Relaxed structures: Zn0.5Cd0.5Se/Hg0.25Cd0.625Mg0.125S on Zn0.75Cd0.25Se(001)

Each layer is strained to the substrate's lattice, and an alloy is one quasirandom cell.

Bulk Hg0.25Cd0.625Mg0.125S, strained in its (001) plane (10 Cd, 4 Hg, 2 Mg and 16 S atoms), relaxed in r2SCAN+rVV10:
32
Lattice="8.1515 0 0 0 8.1515 0 0 0 11.9396" pbc="T T T"
Hg 8.114 8.15 0.741
Cd 4.089 0.001 0.753
Cd 4.112 4.078 0.774
Mg 8.149 4.076 0.769
S 2.039 -0.001 2.226
S 1.997 4.079 2.165
S 6.187 4.139 2.238
S 6.087 8.098 2.307
Hg 2.035 2.058 3.726
Cd 6.12 2.062 3.694
Hg 2.031 6.097 3.744
Mg 6.115 6.098 3.708
S 4.097 2.042 5.222
S 8.132 2.038 5.231
S 4.151 6.109 5.173
S 8.07 6.111 5.18
Cd 4.079 4.091 6.703
Cd 8.141 4.091 6.703
Cd 4.085 8.136 6.702
Cd 8.146 8.134 6.701
S 2.036 0.007 8.197
S 6.119 0 8.22
S 2.034 4.057 8.185
S 6.111 4.076 8.21
Cd 2.026 2.036 9.724
Cd 6.125 2.042 9.712
Hg 2.025 6.103 9.718
Cd 6.125 6.11 9.705
S 4.082 2.042 11.205
S 8.145 2.113 11.244
S 8.132 6.037 11.247
S 4.094 6.113 11.207

A superlattice of the two layers (25 Cd, 7 Hg, 4 Mg, 24 S, 24 Se and 12 Zn atoms), relaxed in r2SCAN:
96
Lattice="8.1515 0 0 0 8.1515 0 0 0 35.968" pbc="T T T"
Zn 0.014 0.014 0.783
Cd 0.013 4.086 0.816
Cd 4.052 4.079 0.826
Cd 4.053 8.15 0.801
Se 6.228 0.092 2.276
Se 1.916 8.138 2.345
Se 6.111 3.983 2.433
Se 2.031 4.093 2.496
Zn 1.999 1.997 3.782
Zn 6.154 1.988 3.811
Zn 1.993 6.16 3.82
Cd 6.156 6.165 3.873
Se 4.066 1.917 5.12
Se 0.011 2.029 5.245
Se 3.945 6.224 5.276
Se 0.133 6.107 5.401
Zn 0.038 0.039 6.696
Zn 4.026 0.048 6.693
Zn 0.045 4.02 6.705
Cd 4.025 4.019 6.705
Se 6.11 0.009 7.994
Se 2.031 0.121 8.133
Se 6.229 4.078 8.134
Se 1.915 3.959 8.276
Zn 1.996 1.988 9.714
Cd 6.166 1.992 9.723
Cd 1.995 6.164 9.707
Cd 6.174 6.173 9.713
Se 3.962 2.017 11.143
Se 0.127 1.902 11.292
Se 4.081 6.121 11.286
Se 0.011 6.246 11.436
Cd 0.053 4.029 12.833
Cd 4.008 4.02 12.836
Zn 0.056 0.048 12.899
Cd 4.024 0.044 12.885
Se 6.223 0.136 14.325
Se 6.106 3.946 14.392
Se 1.933 0.012 14.491
Se 2.032 4.073 14.561
Cd 6.145 6.136 15.822
Zn 2.011 2.026 15.919
Zn 6.141 2.023 15.877
Zn 2.008 6.135 15.897
Se 4.094 2.013 17.237
Se 8.133 2.116 17.313
Se 3.989 6.139 17.309
Se 0.09 6.025 17.391
Hg 8.12 0.019 18.916
Cd 4.091 4.058 18.907
Cd 4.078 0.021 18.952
Mg 8.148 4.052 18.996
S 2.036 0.014 20.431
S 2.006 4.054 20.361
S 6.159 4.134 20.407
S 6.09 8.095 20.486
Cd 6.116 2.057 21.882
Hg 2.038 6.096 21.921
Mg 6.116 6.094 21.884
Hg 2.039 2.053 21.951
S 4.108 2.039 23.428
S 8.121 2.038 23.43
S 4.159 6.107 23.354
S 8.069 6.108 23.358
Cd 4.084 4.097 24.897
Cd 8.141 4.096 24.896
Cd 4.089 8.127 24.899
Cd 8.147 8.127 24.895
S 2.039 0.005 26.398
S 6.121 -0.001 26.423
S 2.037 4.058 26.378
S 6.112 4.076 26.404
Cd 2.037 2.041 27.925
Cd 6.121 2.046 27.914
Hg 2.034 6.099 27.922
Cd 6.121 6.106 27.903
S 4.086 2.059 29.424
S 8.147 2.123 29.44
S 8.131 6.024 29.438
S 4.1 6.099 29.42
Cd 4.1 0 30.889
Mg 8.139 4.078 30.911
Hg 8.112 8.148 30.853
Cd 4.118 4.084 30.962
S 1.973 4.101 32.318
S 2.034 8.135 32.336
S 6.214 4.144 32.42
S 6.102 8.095 32.44
Hg 1.999 2.043 33.819
Cd 6.158 2.042 33.854
Hg 1.99 6.12 33.909
Mg 6.153 6.123 33.867
S 4.075 2.054 35.293
S 4.153 6.1 35.272
S 0.01 1.937 35.421
S 8.071 6.235 35.408
